Computed properties of Tl2TaSI5 (I4mm)

This crystal was derived from Cs2TaSI5 (I4mm; itself a constructed crystal) by replacing Cs by Tl.

Method
The geometry is from HSE06 (our DFT code, 420 eV cutoff) under symmetry constraints. Values from r2SCAN (our DFT code), the machine-learned potential MACE-MPA-0 and PBEsol (our DFT code) follow a separate relaxation.

Computing times, on virtual CPUs of a shared AMD EPYC server
Method | k-points | One run
HSE06 (our DFT code) | 5×5×5 | 84 s on 8 CPUs
PBEsol (our DFT code) | 5×5×5 | 53 s on 1 CPU
r2SCAN (our DFT code) | 5×5×5 | 88 s on 1 CPU
MACE-MPA-0 | n/a | under 1 s on 1 CPU
One run is the wall time to compute the 9-atom cell from scratch, at fixed geometry with those k-points, plus any analysis of its bands, orbitals and charges, which differs between methods.

A machine-learned potential finds that this structure, once disturbed, distorts and gains at least 27 meV per atom. Spin-orbit coupling is left out of the properties listed below, though the crystal holds I and Tl. The formation energy's elemental references include the I2 molecule and the S8 molecule.

Structure
The crystal is tetragonal (I4mm). Its primitive cell in fractional coordinates:
a, b, c = 8.117, 8.117, 8.117 Å; α, β, γ = 121.29°, 121.29°, 87.78°
S 0.05 0.05 0
I 0.4911 0.4911 0
I 0.508 0.508 0.4935
I 0.508 0.0145 0
I 0.0145 0.0145 0.5065
I 0.0145 0.508 0
Tl 0.4508 0.9508 0.5
Tl 0.9508 0.4508 0.5
Ta 0.2349 0.2349 0

Ta has 5 I at 2.79 to 3.00 and 1 S at 2.16 Å; Tl has 4 I at 3.58 Å.

Properties
Method | Band gap (eV) | Formation energy (eV/atom) | Volume per atom (Å³) | Harmonic-mean electron mass (m_e)
HSE06 | 1.76 | −0.729 | 41.17 | n/a
r2SCAN | 0.94 | −0.803 | 38.43 | 0.828
MACE-MPA-0 | n/a | −0.708 | 47.18 | n/a
PBEsol | 0.49 | −0.687 | 35.55 | 0.634

rMS-RPBEl in the program VASP has no result, as it relaxes the crystal to another structure.

Stability
At 0 K, HSE06 finds it unstable, with imaginary vibration at the zone centre (down to 31i cm⁻¹).